Relaxed structures from a DFT study of these cases:
- tricarbonyl(trimethylenemethane)ruthenium adsorbed on a full inhibitor layer of butanal (bound by butanal + H* → C4H9O*; 3.0 per nm²) on hydroxylated monoclinic ZrO2(-111), with 4.5 bridging OH per nm²
- the reaction O-H* + Ru(tmm)(CO)3 → O-Ru(CO)3(tmm·H)* (Ru(tmm)(CO)3 = tricarbonyl(trimethylenemethane)ruthenium) at a full inhibitor layer of butanal (bound by butanal + H* → C4H9O*; 3.0 per nm²) on hydroxylated monoclinic ZrO2(-111), with 4.5 bridging OH per nm²
- the reaction [C4H9O]* + Ru(tmm)(CO)3 → [C4H9O]Ru(tmm)(CO)2* + CO (Ru(tmm)(CO)3 = tricarbonyl(trimethylenemethane)ruthenium) at a full inhibitor layer of butanal (bound by butanal + H* → C4H9O*; 3.0 per nm²) on hydroxylated monoclinic ZrO2(-111), with 4.5 bridging OH per nm²
- tricarbonyl(trimethylenemethane)ruthenium adsorbed on a full inhibitor layer of butanal (bound by butanal + H* → C4H9O*; 3.0 per nm²), less one molecule per cell, on hydroxylated monoclinic ZrO2(-111), with 4.5 bridging OH per nm²
- the reaction O-H* + Ru(tmm)(CO)3 → O-Ru(CO)3(tmm·H)* (Ru(tmm)(CO)3 = tricarbonyl(trimethylenemethane)ruthenium) at a full inhibitor layer of butanal (bound by butanal + H* → C4H9O*; 3.0 per nm²), less one molecule per cell, on hydroxylated monoclinic ZrO2(-111), with 4.5 bridging OH per nm²
- the reaction Ru(tmm)(CO)3 → Ru(tmm)(CO)2* + CO (Ru(tmm)(CO)3 = tricarbonyl(trimethylenemethane)ruthenium) at a full inhibitor layer of butanal (bound by butanal + H* → C4H9O*; 3.0 per nm²), less one molecule per cell, on hydroxylated monoclinic ZrO2(-111), with 4.5 bridging OH per nm²
- the reaction [C4H9O]* + Ru(tmm)(CO)3 → [C4H9O]Ru(tmm)(CO)2* + CO (Ru(tmm)(CO)3 = tricarbonyl(trimethylenemethane)ruthenium) at a full inhibitor layer of butanal (bound by butanal + H* → C4H9O*; 3.0 per nm²), less one molecule per cell, on hydroxylated monoclinic ZrO2(-111), with 4.5 bridging OH per nm²

They can include metastable forms and reference structures, such as a clean host or a free molecule. Learned potentials proposed many of the starting structures, and made any amorphous part.

A slab (C19H42O84RuZr36), relaxed in r2SCAN+rVV10 with the first 45 atoms held:
182
Lattice="11.9703 0 0 -4.9808 11.1149 0 0 0 32.5" pbc="T T F"
H 0.136 2.003 6.001
H 6.455 5.707 6.001
H 0.808 9.414 6
H 7.439 2.711 6.131
H 1.79 6.416 6.131
H -3.862 10.115 6.135
O -0.314 2.757 6.399
O 6.005 6.461 6.4
O 0.357 10.167 6.4
O 7.946 3.331 6.665
O 2.297 7.037 6.664
O -3.355 10.739 6.665
O 10.665 0.424 7.316
O 5.014 4.129 7.315
O -0.636 7.834 7.316
O 4.149 0.677 7.63
O 8.146 0.699 7.563
Zr 9.684 2.355 7.648
O -1.501 4.382 7.631
O 2.496 4.404 7.561
Zr 4.033 6.059 7.648
O -3.155 8.109 7.562
O 4.819 8.087 7.63
Zr -1.617 9.764 7.648
Zr 3.741 2.632 8.046
Zr -1.91 6.337 8.046
Zr 4.411 10.042 8.046
Zr 6.226 0.108 8.101
Zr 0.575 3.813 8.1
Zr 6.894 7.518 8.101
O 1.751 2.014 8.175
O 8.07 5.719 8.178
O 2.42 9.424 8.178
Zr 0.501 0.4 8.405
Zr 6.821 4.106 8.405
Zr 1.17 7.811 8.405
O 5.89 2.14 8.743
O 0.24 5.845 8.743
O 6.559 9.55 8.743
O -0.659 2.231 9.026
O 5.661 5.936 9.027
O 0.01 9.641 9.027
O 8.57 3.07 9.241
O 2.919 6.775 9.241
O -2.731 10.48 9.241
O 3.787 3.027 9.987
O -1.844 6.736 9.982
O 4.478 10.434 9.982
O 6.667 0.184 10.303
O 1.04 3.886 10.313
O 7.351 7.603 10.307
O 0.251 0.319 10.541
O 6.561 4.025 10.537
O 0.913 7.722 10.543
Zr -0.083 5.731 10.847
Zr 6.229 9.439 10.85
Zr 5.534 2.043 10.865
O 4.233 0.464 11.04
O -1.394 4.167 11.023
O 4.916 7.876 11.028
Zr -0.256 2.329 11.145
Zr 0.397 9.742 11.147
Zr 6.05 6.03 11.153
Zr 8.625 3.548 11.254
Zr 2.972 7.249 11.259
Zr -2.687 10.971 11.288
O 9.764 1.73 11.436
O 4.102 5.44 11.445
O -1.557 9.15 11.445
Zr 8.42 0.168 11.556
Zr 2.783 3.849 11.615
Zr -2.876 7.579 11.572
O 8.14 5.575 11.847
O 1.781 1.864 11.935
O 2.473 9.279 11.86
O 7.306 1.988 12.039
O 1.661 5.695 12.094
O -4.001 9.407 12.093
O -1.121 6.599 12.433
O 5.214 10.321 12.446
O 4.501 2.898 12.453
O -0.178 2.859 13.168
O 6.167 6.565 13.15
O 0.488 10.242 13.15
O 8.975 3.644 13.43
O 3.333 7.396 13.466
O -2.357 11.081 13.529
O 8.105 0.081 13.656
O -3.199 7.452 13.695
O 2.466 3.777 13.751
O 6.542 3.918 14.028
Zr 7.883 5.45 13.981
Zr 2.198 9.206 14.005
Zr 1.496 1.815 14.152
O 0.909 7.616 14.22
O 0.237 0.191 14.321
Zr 7.687 2.092 14.288
Zr 2.113 5.814 14.356
Zr -1.072 6.995 14.365
Zr -3.562 9.464 14.365
Zr 5.227 10.752 14.377
Zr 4.563 3.327 14.454
O 5.721 1.486 14.566
Zr -1.23 3.557 14.696
O 0.154 5.21 14.705
Zr 5.083 7.324 14.682
O 6.437 8.905 14.729
Zr -0.587 11.018 14.708
O 4.163 5.351 14.845
O -1.484 8.985 14.789
O 9.736 1.647 14.879
O -2.332 5.418 15.132
O 3.97 9.239 15.128
O 3.278 1.774 15.236
O 6.731 6.174 15.72
O 1.134 10.066 15.684
O 0.31 2.609 15.775
O 7.629 2.632 16.274
H 5.957 4.661 16.343
O 2.31 6.547 16.316
H 7.194 6.67 16.403
H 0.988 9.484 16.436
O -3.402 9.805 16.44
O 5.591 3.77 16.558
H 3.979 8.313 16.749
H 11.588 0.063 16.799
H 9.821 0.51 16.757
O 4.385 7.435 16.9
H -1.695 8.793 16.933
O -1.353 10.768 16.936
H 3.139 0.487 17.039
H 5.382 1.343 17.035
C -0.182 5.243 17.127
C 6.664 2.996 17.172
O -0.461 6.355 17.207
C -2.297 9.661 17.214
H 3.835 5.545 17.262
C 3.3 6.498 17.251
C 10.698 0.335 17.377
H 9.273 2.636 17.471
H -3.118 7.071 17.604
H 7.72 0.564 17.729
Ru 0.215 3.433 17.72
C 5.976 1.805 17.822
C 2.124 3.472 17.831
H 7.109 3.668 17.927
H 1.227 8.167 18.025
O 3.222 3.405 18.126
H 5.509 10.612 18.051
C 10.938 1.53 18.246
C 10.081 2.651 18.2
C 6.902 0.762 18.428
H 2.727 9.001 18.419
H 7.368 8.926 18.483
H 1.361 10.941 18.506
H 5.282 2.178 18.578
C 2.794 6.852 18.643
C 8.61 7.177 18.666
C 2.064 8.185 18.731
C -2.585 9.606 18.708
H 0.849 0.73 18.794
H 7.78 6.504 18.892
C 0.167 1.546 18.987
H 2.115 6.053 18.958
C -3.705 8.619 19.029
H 9.884 3.228 19.096
H -2.84 10.602 19.077
H -2.484 6.829 19.221
H -1.659 9.317 19.217
H 3.643 6.835 19.335
C 0.103 4.225 19.399
C 7.435 1.14 19.804
H 7.944 2.105 19.788
H 0.209 1.94 19.995
C 1.544 8.46 20.136
H 8.029 8.677 20.096
H 8.146 0.398 20.178
H 1.025 9.419 20.194
O 0.018 4.742 20.419
H 0.846 7.68 20.449
H 6.62 1.213 20.528
H 2.362 8.48 20.861

A slab (C12H36O81Zr36), relaxed in r2SCAN+rVV10 with the first 45 atoms held:
165
Lattice="11.9703 0 0 -4.9808 11.1149 0 0 0 27.5" pbc="T T F"
H 0.136 2.003 6.001
H 6.455 5.707 6.001
H 0.808 9.414 6
H 7.439 2.711 6.131
H 1.79 6.416 6.131
H -3.862 10.115 6.135
O -0.314 2.757 6.399
O 6.005 6.461 6.4
O 0.357 10.167 6.4
O 7.946 3.331 6.665
O 2.297 7.037 6.664
O -3.355 10.739 6.665
O 10.665 0.424 7.316
O 5.014 4.129 7.315
O -0.636 7.834 7.316
O 4.149 0.677 7.63
O 8.146 0.699 7.563
Zr 9.684 2.355 7.648
O -1.501 4.382 7.631
O 2.496 4.404 7.561
Zr 4.033 6.059 7.648
O -3.155 8.109 7.562
O 4.819 8.087 7.63
Zr -1.617 9.764 7.647
Zr 3.741 2.632 8.046
Zr -1.91 6.337 8.046
Zr 4.411 10.042 8.046
Zr 6.226 0.108 8.101
Zr 0.575 3.813 8.1
Zr 6.894 7.518 8.101
O 1.751 2.014 8.175
O 8.07 5.719 8.178
O 2.42 9.424 8.178
Zr 0.501 0.4 8.405
Zr 6.821 4.106 8.405
Zr 1.17 7.811 8.405
O 5.89 2.14 8.743
O 0.24 5.845 8.743
O 6.559 9.55 8.743
O -0.659 2.231 9.026
O 5.661 5.936 9.027
O 0.01 9.641 9.027
O 8.57 3.07 9.241
O 2.919 6.775 9.241
O -2.731 10.48 9.241
O 3.795 3.034 9.984
O -1.844 6.74 9.981
O 4.476 10.441 9.983
O 6.674 0.185 10.306
O 1.038 3.892 10.309
O 7.351 7.601 10.31
O 0.249 0.319 10.539
O 6.563 4.025 10.54
O 0.915 7.727 10.544
Zr -0.088 5.733 10.847
Zr 5.542 2.042 10.867
Zr 6.226 9.443 10.851
O 4.239 0.461 11.024
O -1.404 4.168 11.005
O 4.915 7.877 11.022
Zr -0.263 2.333 11.135
Zr 6.052 6.035 11.16
Zr 0.403 9.745 11.154
Zr 8.619 3.547 11.256
Zr 2.97 7.26 11.263
Zr -2.678 10.959 11.267
O 9.765 1.733 11.443
O 4.105 5.446 11.448
O -1.549 9.143 11.449
Zr 8.421 0.168 11.568
Zr 2.791 3.866 11.598
Zr -2.878 7.574 11.572
O 1.794 1.864 11.894
O 8.135 5.574 11.862
O 2.474 9.289 11.871
O 7.31 1.986 12.053
O 1.659 5.701 12.086
O -3.999 9.408 12.087
O -1.137 6.582 12.435
O 5.204 10.312 12.447
O 4.5 2.883 12.453
O -0.161 2.901 13.141
O 6.162 6.584 13.163
O 0.496 10.264 13.163
O 8.998 3.641 13.445
O 3.33 7.397 13.46
O -2.322 11.071 13.485
O 8.13 0.092 13.686
O 2.46 3.779 13.725
O -3.191 7.471 13.696
Zr 1.56 1.791 14.037
O 6.547 3.92 13.991
Zr 7.873 5.461 13.996
Zr 2.204 9.2 14.022
O 0.888 7.623 14.149
O 0.229 0.23 14.215
Zr 7.712 2.099 14.332
Zr 2.079 5.814 14.342
Zr -3.562 9.493 14.345
Zr 4.58 3.338 14.448
Zr -1.083 7.004 14.368
Zr 5.236 10.754 14.381
O 5.764 1.491 14.642
Zr -1.232 3.596 14.662
O 0.134 5.214 14.726
Zr 5.063 7.331 14.704
Zr -0.571 11.023 14.729
O 4.137 5.354 14.848
O 6.453 8.923 14.758
O -1.503 8.986 14.887
O 9.803 1.638 14.96
O -2.338 5.439 15.139
O 3.987 9.219 15.129
O 3.306 1.775 15.162
O 0.389 2.604 15.743
O 6.715 6.179 15.723
O 1.123 10.024 15.709
H 0.098 1.834 16.246
O 7.705 2.8 16.246
O 2.248 6.674 16.248
H 5.839 4.707 16.327
O -3.406 10.221 16.291
H 7.168 6.632 16.442
H 0.926 9.381 16.397
O 5.572 3.782 16.541
O 4.359 7.33 16.94
H 4.012 8.24 16.905
H 3.253 0.77 16.961
O -1.337 10.993 16.984
H -1.92 9.087 17.136
C 6.76 3.172 17.157
H 3.618 5.463 17.195
C 3.179 6.469 17.219
C -2.44 10.047 17.229
H 5.949 1.209 17.33
H -3.384 7.565 17.664
H 7.164 3.969 17.805
C 6.291 2.004 18
H 7.023 9.437 18.196
H 7.179 1.617 18.512
H 4.286 2.603 18.487
H 1.599 6.471 18.617
C 2.643 6.794 18.607
C -2.996 10.218 18.629
H 1.612 0.128 18.74
C 8.28 7.764 18.696
H 2.637 7.885 18.735
H 5.403 6.039 18.927
H 7.469 7.078 18.945
C -4.124 9.215 18.881
C 5.215 2.365 19.015
H -2.836 7.515 19.331
H -2.189 10.075 19.355
H 4.727 0.318 19.503
H 5.502 3.284 19.542
H 3.265 5.031 19.653
C 3.397 6.114 19.748
C 4.887 6.429 19.805
H 5.065 7.507 19.835
H 7.465 9.352 19.896
C 4.979 1.246 20.02
H 5.877 1.061 20.615
H 4.165 1.483 20.707
H 5.345 5.984 20.691
H 2.925 6.398 20.693

A slab (C19H42O84RuZr36), relaxed in r2SCAN+rVV10 with the first 45 atoms held:
182
Lattice="11.9703 0 0 -4.9808 11.1149 0 0 0 32.5" pbc="T T F"
H 0.136 2.003 6.001
H 6.455 5.707 6.001
H 0.808 9.414 6
H 7.439 2.711 6.131
H 1.79 6.416 6.131
H -3.862 10.115 6.135
O -0.314 2.757 6.399
O 6.005 6.461 6.4
O 0.357 10.167 6.4
O 7.946 3.331 6.665
O 2.297 7.037 6.664
O -3.355 10.739 6.665
O 10.665 0.424 7.316
O 5.014 4.129 7.315
O -0.636 7.834 7.316
O 4.149 0.677 7.63
O 8.146 0.699 7.563
Zr 9.684 2.355 7.648
O -1.501 4.382 7.631
O 2.496 4.404 7.561
Zr 4.033 6.059 7.648
O -3.155 8.109 7.562
O 4.819 8.087 7.63
Zr -1.617 9.764 7.648
Zr 3.741 2.632 8.046
Zr -1.91 6.337 8.046
Zr 4.411 10.042 8.046
Zr 6.226 0.108 8.101
Zr 0.575 3.813 8.1
Zr 6.894 7.518 8.101
O 1.751 2.014 8.175
O 8.07 5.719 8.178
O 2.42 9.424 8.178
Zr 0.501 0.4 8.405
Zr 6.821 4.106 8.405
Zr 1.17 7.811 8.405
O 5.89 2.14 8.743
O 0.24 5.845 8.743
O 6.559 9.55 8.743
O -0.659 2.231 9.026
O 5.661 5.936 9.027
O 0.01 9.641 9.027
O 8.57 3.07 9.241
O 2.919 6.775 9.241
O -2.731 10.48 9.241
O 3.792 3.024 9.988
O -1.845 6.729 9.977
O 4.471 10.433 9.989
O 6.677 0.184 10.31
O 1.038 3.884 10.315
O 7.343 7.601 10.304
O 0.251 0.326 10.538
O 6.558 4.017 10.539
O 0.918 7.724 10.545
Zr -0.082 5.729 10.843
Zr 5.542 2.038 10.87
Zr 6.219 9.449 10.859
O 4.241 0.459 11.036
O -1.397 4.166 11.039
O 4.914 7.88 11.044
Zr 6.05 6.032 11.149
Zr -0.266 2.334 11.157
Zr 0.409 9.745 11.152
Zr 8.618 3.541 11.254
Zr 2.968 7.249 11.268
Zr -2.679 10.949 11.261
O 9.756 1.737 11.425
O 4.098 5.438 11.43
O -1.548 9.142 11.432
Zr 8.43 0.166 11.584
Zr 2.793 3.863 11.605
Zr -2.882 7.582 11.555
O 8.132 5.57 11.842
O 1.803 1.853 11.904
O 2.482 9.278 11.877
O 7.312 1.982 12.061
O 1.654 5.688 12.095
O -4 9.415 12.067
O -1.126 6.595 12.415
O 4.5 2.885 12.46
O 5.238 10.364 12.466
O -0.173 2.811 13.192
O 6.132 6.524 13.151
O 0.501 10.258 13.155
O 8.986 3.644 13.454
O 3.318 7.365 13.465
O -2.362 11.057 13.499
O 8.12 0.07 13.695
O 2.448 3.764 13.742
O -3.211 7.468 13.655
Zr 1.578 1.772 14.026
O 6.543 3.901 14.015
Zr 7.838 5.466 13.969
Zr 2.197 9.188 14.021
O 0.901 7.598 14.178
Zr 7.713 2.08 14.334
Zr -1.079 7.019 14.336
Zr 2.083 5.796 14.376
Zr -3.57 9.442 14.374
Zr 5.224 10.714 14.434
O 0.267 0.204 14.454
Zr 4.586 3.322 14.462
O 5.763 1.479 14.644
O 6.421 8.873 14.623
Zr -1.277 3.636 14.694
Zr 5.052 7.313 14.701
Zr -0.575 11.011 14.724
O 0.123 5.187 14.758
O -1.467 8.987 14.77
O 9.79 1.619 14.938
O 4.13 5.327 14.872
O -2.363 5.506 15.078
O 3.967 9.19 15.122
O 3.304 1.756 15.158
H -0.209 1.639 15.669
O 6.732 6.198 15.714
O 1.107 10.019 15.708
O 0.262 2.48 15.825
O 7.697 2.766 16.258
O 2.25 6.615 16.301
H 5.837 4.685 16.391
H 7.199 6.719 16.378
H 0.94 9.389 16.417
O -3.452 9.478 16.432
O 5.573 3.758 16.581
O -1.547 10.753 16.826
O 4.389 7.31 16.909
H 2.895 0.432 16.996
C 9.922 4.113 17.033
H 4.095 8.237 16.954
H -1.655 8.753 17.08
O 5.891 10.471 17.142
C 6.758 3.122 17.184
C -2.363 9.579 17.232
H 3.639 5.473 17.299
C 3.207 6.482 17.263
H 5.543 1.38 17.43
H 2.772 2.93 17.413
C 11.526 0.232 17.541
H 7.176 3.898 17.845
H 1.006 4.621 17.917
O 9.471 4.628 17.933
H -3.125 7.063 17.868
C 6.273 1.949 18.016
Ru 0.11 1.96 18.066
H 7.132 1.294 18.179
C 2.385 2.343 18.238
H 3.006 1.522 18.576
C 2.731 6.923 18.641
H 7.299 8.85 18.644
C 10.348 2.038 18.733
H 1.676 6.653 18.719
H 2.777 8.019 18.694
C -2.719 9.728 18.703
C 0.693 4.002 18.754
H 5.488 6.114 18.917
C 8.704 7.258 18.935
H -3.14 10.724 18.854
C 1.543 2.956 19.204
H 4.82 3.026 19.182
C -3.728 8.685 19.171
O 9.362 2.01 19.333
H 7.98 6.532 19.306
H -1.794 9.66 19.287
C 5.687 2.38 19.353
H -0.017 4.442 19.444
H -2.311 7.053 19.426
H 4.609 0.525 19.686
H 3.331 5.208 19.772
C 3.505 6.289 19.796
C 5.007 6.556 19.791
H 5.222 7.628 19.773
H 6.429 2.986 19.885
C 0.887 2.007 20.08
C 5.296 1.189 20.217
H -3.928 8.842 20.235
H 1.441 1.125 20.381
H 6.177 0.599 20.481
H 5.475 6.131 20.681
H 3.074 6.645 20.736
H 0.188 2.384 20.818
H 4.81 1.502 21.143

A slab (C18H42O83RuZr36), relaxed in r2SCAN+rVV10 with the first 45 atoms held:
180
Lattice="11.9703 0 0 -4.9808 11.1149 0 0 0 32.5" pbc="T T F"
H 0.136 2.003 6.001
H 6.455 5.707 6.001
H 0.808 9.414 6
H 7.439 2.711 6.131
H 1.79 6.416 6.131
H -3.862 10.115 6.135
O -0.314 2.757 6.399
O 6.005 6.461 6.4
O 0.357 10.167 6.4
O 7.946 3.331 6.665
O 2.297 7.037 6.664
O -3.355 10.739 6.665
O 10.665 0.424 7.316
O 5.014 4.129 7.315
O -0.636 7.834 7.316
O 4.149 0.677 7.63
O 8.146 0.699 7.563
Zr 9.684 2.355 7.648
O -1.501 4.382 7.631
O 2.496 4.404 7.561
Zr 4.033 6.059 7.648
O -3.155 8.109 7.562
O 4.819 8.087 7.63
Zr -1.617 9.764 7.648
Zr 3.741 2.632 8.046
Zr -1.91 6.337 8.046
Zr 4.411 10.042 8.046
Zr 6.226 0.108 8.101
Zr 0.575 3.813 8.1
Zr 6.894 7.518 8.101
O 1.751 2.014 8.175
O 8.07 5.719 8.178
O 2.42 9.424 8.178
Zr 0.501 0.4 8.405
Zr 6.821 4.106 8.405
Zr 1.17 7.811 8.405
O 5.89 2.14 8.743
O 0.24 5.845 8.743
O 6.559 9.55 8.743
O -0.659 2.231 9.026
O 5.661 5.936 9.027
O 0.01 9.641 9.027
O 8.57 3.07 9.241
O 2.919 6.775 9.241
O -2.731 10.48 9.241
O 3.796 3.03 9.984
O -1.842 6.737 9.979
O 4.472 10.441 9.981
O 6.671 0.183 10.308
O 1.038 3.895 10.316
O 7.352 7.598 10.307
O 0.251 0.325 10.538
O 6.56 4.024 10.54
O 0.916 7.725 10.547
Zr -0.086 5.733 10.846
Zr 6.227 9.447 10.845
Zr 5.541 2.041 10.87
O 4.241 0.456 11.035
O -1.403 4.166 11.01
O 4.92 7.882 11.018
Zr -0.272 2.341 11.149
Zr 6.052 6.035 11.16
Zr 0.408 9.742 11.169
Zr 8.616 3.546 11.258
Zr 2.973 7.274 11.262
Zr -2.675 10.948 11.257
O 9.76 1.739 11.444
O 4.103 5.448 11.44
O -1.547 9.135 11.451
Zr 8.414 0.168 11.571
Zr 2.801 3.873 11.592
Zr -2.882 7.569 11.567
O 1.803 1.861 11.885
O 8.128 5.571 11.861
O 2.475 9.293 11.88
O 7.307 1.989 12.052
O 1.664 5.699 12.098
O -3.999 9.412 12.075
O -1.155 6.554 12.427
O 5.22 10.344 12.429
O 4.495 2.885 12.458
O -0.158 2.885 13.176
O 6.142 6.553 13.167
O 0.501 10.265 13.176
O 3.357 7.396 13.423
O 8.994 3.64 13.461
O -2.332 11.067 13.487
O 8.12 0.091 13.681
O 2.465 3.784 13.726
O -3.199 7.468 13.683
Zr 1.597 1.791 13.991
O 6.536 3.913 14.003
Zr 7.86 5.462 13.999
O 0.869 7.609 14.022
Zr 2.201 9.176 14.057
O 0.247 0.245 14.312
Zr 7.703 2.092 14.336
Zr 2.085 5.839 14.312
Zr -3.571 9.473 14.35
Zr -1.08 7.01 14.351
Zr 5.23 10.755 14.362
Zr 4.576 3.337 14.465
O 5.744 1.491 14.635
Zr -1.257 3.609 14.712
Zr 5.046 7.329 14.706
O 6.436 8.912 14.691
Zr -0.573 11.016 14.736
O 0.175 5.22 14.798
O 9.8 1.64 14.947
O 4.096 5.353 14.921
O -1.493 8.978 14.853
O -2.329 5.454 15.106
O 4.01 9.252 15.096
O 3.291 1.77 15.174
O 6.714 6.178 15.713
O 1.112 10.026 15.71
H -0.038 1.55 15.773
O 0.333 2.45 15.778
O 2.405 7.125 16.03
O 7.668 2.751 16.252
O -3.459 9.979 16.338
H 5.777 4.676 16.386
H 7.156 6.592 16.463
H 0.998 9.45 16.472
O 5.536 3.74 16.559
H 4.459 8.496 16.934
H 3.119 0.632 17.009
O 4.526 7.526 16.965
O -1.421 10.881 16.965
H 1.82 4.649 17.064
H -1.885 8.936 17.132
C 6.733 3.129 17.172
C 3.134 7.058 17.185
C -2.459 9.863 17.245
H 5.705 1.273 17.394
H 3.3 6.029 17.523
C 10.126 4.057 17.728
H 8.588 7.378 17.698
Ru -0.29 3.011 17.808
H 7.142 3.926 17.806
H 2.492 2.486 17.888
C 1.091 4.734 17.861
C 6.264 1.97 18.027
O 9.261 4.77 18.006
H 0.616 5.699 17.977
H 2.686 8.97 18.034
C 10.743 1.394 18.124
H 1.431 7.754 18.219
O 10.158 0.423 18.332
C 2.511 7.913 18.284
H 7.014 9.262 18.26
H 7.163 1.439 18.358
C 1.745 2.562 18.673
C 8.254 7.566 18.723
C -2.991 10.01 18.658
H -3.372 11.027 18.774
H 4.572 2.982 18.883
H 7.429 6.882 18.933
C 7.846 9.018 18.925
C 1.205 3.846 18.967
C 5.438 2.409 19.228
H -2.886 7.281 19.374
H 5.118 7.363 19.407
H -2.171 9.866 19.37
H 4.375 0.541 19.472
H 1.781 1.824 19.463
C 2.978 7.613 19.707
H 6.034 3.094 19.841
C 0.035 3.793 19.809
H 4.632 9.018 19.759
H 2.806 6.55 19.913
H 7.483 9.161 19.946
H -0.497 4.715 20.016
C 4.431 7.97 19.996
C 4.975 1.23 20.071
H 2.329 8.164 20.395
H 5.828 0.668 20.462
H 0.004 3.052 20.599
H 4.371 1.554 20.921
H 4.664 7.816 21.051

A slab (C12H36O81Zr36), relaxed in r2SCAN+rVV10 with the first 45 atoms held:
165
Lattice="11.9703 0 0 -4.9808 11.1149 0 0 0 27.5" pbc="T T F"
H 0.136 2.003 6.001
H 6.455 5.707 6.001
H 0.808 9.414 6
H 7.439 2.711 6.131
H 1.79 6.416 6.131
H -3.862 10.115 6.135
O -0.314 2.757 6.399
O 6.005 6.461 6.4
O 0.357 10.167 6.4
O 7.946 3.331 6.665
O 2.297 7.037 6.664
O -3.355 10.739 6.665
O 10.665 0.424 7.316
O 5.014 4.129 7.315
O -0.636 7.834 7.316
O 4.149 0.677 7.63
O 8.146 0.699 7.563
Zr 9.684 2.355 7.648
O -1.501 4.382 7.631
O 2.496 4.404 7.561
Zr 4.033 6.059 7.648
O -3.155 8.109 7.562
O 4.819 8.087 7.63
Zr -1.617 9.764 7.647
Zr 3.741 2.632 8.046
Zr -1.91 6.337 8.046
Zr 4.411 10.042 8.046
Zr 6.226 0.108 8.101
Zr 0.575 3.813 8.1
Zr 6.894 7.518 8.101
O 1.751 2.014 8.175
O 8.07 5.719 8.178
O 2.42 9.424 8.178
Zr 0.501 0.4 8.405
Zr 6.821 4.106 8.405
Zr 1.17 7.811 8.405
O 5.89 2.14 8.743
O 0.24 5.845 8.743
O 6.559 9.55 8.743
O -0.659 2.231 9.026
O 5.661 5.936 9.027
O 0.01 9.641 9.027
O 8.57 3.07 9.241
O 2.919 6.775 9.241
O -2.731 10.48 9.241
O 3.796 3.039 9.983
O -1.844 6.739 9.982
O 4.479 10.444 9.98
O 6.674 0.184 10.305
O 1.037 3.893 10.309
O 7.351 7.602 10.311
O 0.249 0.319 10.54
O 6.565 4.029 10.539
O 0.914 7.727 10.544
Zr -0.087 5.734 10.85
Zr 5.54 2.046 10.866
Zr 6.225 9.442 10.85
O 4.24 0.463 11.017
O -1.405 4.169 11.005
O 4.913 7.875 11.014
Zr -0.262 2.333 11.14
Zr 6.051 6.037 11.161
Zr 0.401 9.746 11.153
Zr 8.621 3.551 11.254
Zr 2.969 7.258 11.265
Zr -2.677 10.967 11.266
O -1.551 9.146 11.446
O 9.768 1.731 11.452
O 4.107 5.448 11.455
Zr 8.421 0.166 11.561
Zr 2.787 3.867 11.601
Zr -2.875 7.575 11.573
O 1.797 1.872 11.894
O 8.136 5.577 11.864
O 2.469 9.287 11.871
O 7.312 1.99 12.046
O 1.659 5.702 12.085
O -3.997 9.408 12.087
O 4.499 2.886 12.449
O -1.131 6.591 12.442
O 5.183 10.284 12.441
O -0.153 2.921 13.143
O 6.169 6.608 13.164
O 0.487 10.257 13.166
O 9.004 3.646 13.443
O 3.324 7.395 13.471
O -2.307 11.077 13.463
O 8.131 0.095 13.677
O 2.466 3.784 13.731
O -3.186 7.481 13.695
Zr 1.563 1.786 14.044
O 6.547 3.932 13.973
Zr 7.876 5.467 13.999
Zr 2.2 9.205 14.02
O 0.209 0.238 14.094
O 0.888 7.629 14.182
Zr 7.713 2.101 14.31
Zr -3.569 9.515 14.319
Zr 4.588 3.346 14.444
Zr 2.081 5.81 14.36
Zr -1.086 7.015 14.38
Zr 5.236 10.763 14.37
O 5.771 1.499 14.629
Zr -1.228 3.599 14.661
O 0.128 5.219 14.727
Zr 5.068 7.334 14.707
Zr -0.58 11.025 14.73
O 6.467 8.947 14.798
O 4.154 5.362 14.856
O -1.534 8.996 14.938
O 9.805 1.634 14.954
O 3.324 1.781 15.149
O -2.339 5.447 15.14
O 3.984 9.223 15.128
O 0.393 2.592 15.735
O 6.717 6.187 15.725
O 1.138 10.063 15.694
O 7.73 2.841 16.209
O -3.39 10.518 16.163
H 0.144 1.833 16.276
O 2.242 6.575 16.282
H 5.829 4.695 16.368
H 7.173 6.637 16.443
H 1.001 9.512 16.47
O 5.583 3.764 16.567
H 3.971 8.273 16.845
O 4.329 7.369 16.935
H 3.433 0.861 16.981
O -1.292 11.036 17.005
C 6.794 3.157 17.146
C -2.549 10.293 17.208
H 5.71 1.339 17.268
H 3.656 5.504 17.319
C 3.177 6.488 17.261
H -2.192 9.257 17.256
H 8.002 0.646 17.557
H 7.734 8.249 17.652
H 7.194 3.934 17.816
C 6.337 1.938 17.93
H 0.977 8.059 17.885
H 6.736 10.484 17.971
H 2.432 9.015 18.163
C 7.493 1.076 18.426
H 1.707 0.705 18.509
C -3.176 10.727 18.522
C 2.612 6.903 18.613
C 1.817 8.203 18.574
H 9.015 2.597 18.708
C 7.431 8.571 18.653
C 7.419 10.094 18.732
H 5.715 2.276 18.766
H 6.44 8.155 18.842
H 7.077 0.237 18.991
H 1.957 6.093 18.95
C 8.504 1.824 19.287
H 3.435 6.971 19.333
H -2.499 10.466 19.342
H 8.13 8.136 19.372
H 9.266 1.146 19.677
H 7.027 10.412 19.702
C 1.294 8.616 19.942
H 0.682 9.517 19.878
H 8.02 2.307 20.141
H 0.679 7.825 20.377
H 2.114 8.816 20.636
